Relaxed point defects in Al2AsP (P-4m2)

Each is one defect in a periodic cell, named by the atoms that it adds and removes. Nearby atoms may have rearranged, and its site needn't be the most stable one. Unless it was free, the lattice is the bulk crystal's, which may come from another functional.

One interstitial Br atom (Al24As12BrP12, charge -1), relaxed in r2SCAN:
49
Lattice="-3.9431 -7.8862 -5.5773 3.9431 -7.8862 5.5773 -7.8862 3.9431 5.5773" pbc="T T T"
Br -3.936 -7.888 -2.788
P -6.059 -5.8 -2.798
Al -1.938 -11.868 -1.438
Al -5.95 -7.905 -1.431
Al -1.937 -7.87 -1.403
Al -5.969 -3.923 -1.42
Al -1.962 -3.885 -1.432
As -3.941 -11.797 -0.018
As 0.021 -7.877 0.04
As -3.962 -3.984 -0.022
As -7.924 -3.935 0.026
As -3.947 -7.88 0.199
Al -0.002 -13.767 1.416
Al -0.014 -9.868 1.435
Al -7.829 -5.941 1.436
Al 0.002 -5.89 1.434
Al -3.983 -2.025 1.408
Al 0.015 -2.002 1.412
Al -7.863 -1.93 1.43
Al -3.928 -9.869 1.503
Al -3.916 -5.891 1.515
P -5.915 -9.856 2.787
P -1.95 -9.861 2.814
P 1.944 -9.855 2.765
P -9.718 -6.03 2.797
P -5.89 -5.886 2.816
P -1.929 -5.92 2.812
P 1.957 -5.91 2.77
P -2.088 -2.115 2.768
P -5.914 -1.978 2.785
P -9.748 -1.822 2.791
Al -5.911 -11.844 4.071
Al -5.902 -7.88 4.122
Al -1.938 -7.887 4.128
Al 1.945 -7.884 4.057
Al -5.916 -0.007 4.115
Al -1.992 -3.976 4.153
Al -5.92 -3.927 4.155
As -3.92 -7.873 5.543
As -7.867 -7.871 5.567
As 0.021 -7.898 5.575
As -3.952 -3.95 5.601
As -7.876 -0.007 5.556
As -3.962 -0.014 5.574
Al -3.972 -5.926 7.014
Al -0.052 -5.885 6.973
Al -3.947 -1.973 7.025
P -1.994 -5.94 8.333
As -3.955 -3.94 10.958

One interstitial Br atom (Al24As12BrP12, charge +1), loosely relaxed in r2SCAN:
49
Lattice="-3.9431 -7.8862 -5.5773 3.9431 -7.8862 5.5773 -7.8862 3.9431 5.5773" pbc="T T T"
P -5.92 -5.912 -2.801
Br -2.774 -6.634 -1.854
Al -2.074 -11.893 -1.512
Al -1.947 -3.692 -1.471
Al -5.923 -7.914 -1.443
Al -5.911 -3.974 -1.415
Al -1.975 -8.678 -0.949
As -0.109 -11.66 -0.122
As -0.033 -15.721 0.048
As -7.903 -3.967 0.009
As -3.913 -3.97 -0.009
As -0.016 -3.924 -0.023
As -4.084 -8.102 0.224
Al -0.116 -13.62 1.259
Al -7.721 -1.946 1.314
Al -3.924 -5.96 1.444
Al -7.877 -5.934 1.446
Al -0.051 -5.889 1.418
Al -3.938 -1.997 1.439
Al -0.06 -1.951 1.431
Al 0.007 -9.831 1.509
Al -4.028 -10.036 1.616
P -9.77 -1.247 2.226
P -9.899 -6.047 2.72
P 1.929 -5.924 2.746
P -1.984 -9.885 2.839
P -5.909 -5.915 2.768
P -1.974 -5.915 2.788
P -5.897 -1.981 2.8
P -1.982 -1.989 2.796
P -6.008 -9.899 2.878
Al -5.948 -7.87 4.12
Al -1.969 -7.876 4.125
Al -5.917 -3.967 4.118
Al -1.99 -3.95 4.143
Al -5.924 0.002 4.133
Al -5.97 -11.855 4.189
Al 1.941 -7.791 4.171
As -3.954 -7.815 5.541
As -0.028 -7.901 5.602
As -7.842 -3.959 5.625
As -0.034 -3.996 5.6
As -3.955 -3.923 5.563
As -3.954 0.002 5.57
Al -3.941 -5.861 7.018
Al -0.033 -5.947 7.049
Al -3.967 -1.968 7.01
P -1.998 -5.911 8.39
P -5.9 -5.735 8.368

One interstitial Br atom (Al24As12BrP12, atomic moments summing to 0.3 μB), loosely relaxed in r2SCAN:
49
Lattice="-3.9431 -7.8862 -5.5773 3.9431 -7.8862 5.5773 -7.8862 3.9431 5.5773" pbc="T T T"
P -5.916 -5.907 -2.808
Br -2.705 -6.691 -1.757
Al -2.054 -11.844 -1.508
Al -1.967 -3.719 -1.489
Al -5.946 -7.897 -1.447
Al -5.911 -3.961 -1.426
Al -2.015 -8.875 -0.787
As -0.032 -15.731 0.039
As -7.894 -3.958 0.006
As -3.923 -3.951 -0.011
As -0.041 -3.93 -0.031
As -4.163 -8.046 0.238
Al -0.092 -13.64 1.277
Al -7.743 -1.935 1.322
Al -3.961 -5.931 1.449
Al -0.036 -5.901 1.408
Al -3.945 -1.984 1.437
Al -0.051 -1.961 1.426
Al 0.007 -9.836 1.476
Al -7.892 -5.928 1.45
Al -4.002 -10.005 1.577
P -9.796 -1.277 2.235
P -9.902 -6.018 2.701
P -1.971 -9.878 2.825
P -5.925 -5.902 2.789
P -1.979 -5.903 2.76
P 1.931 -5.899 2.758
P -5.903 -1.973 2.795
P -1.985 -1.98 2.791
P -5.987 -9.903 2.863
Al -5.926 -7.882 4.123
Al -1.952 -7.863 4.101
Al 1.955 -7.793 4.148
Al -1.99 -3.951 4.133
Al -5.925 -3.949 4.135
Al -5.944 0.005 4.137
Al -5.962 -11.85 4.187
As -3.917 -7.813 5.524
As -7.964 -7.749 5.452
As -0.014 -7.894 5.586
As -7.839 -3.956 5.618
As -0.034 -3.984 5.584
As -3.948 -3.92 5.562
As -3.975 0.005 5.569
Al -3.934 -5.867 7.014
Al -0.027 -5.937 7.034
Al -3.966 -1.965 7.017
P -1.988 -5.91 8.386
P -5.898 -5.751 8.359
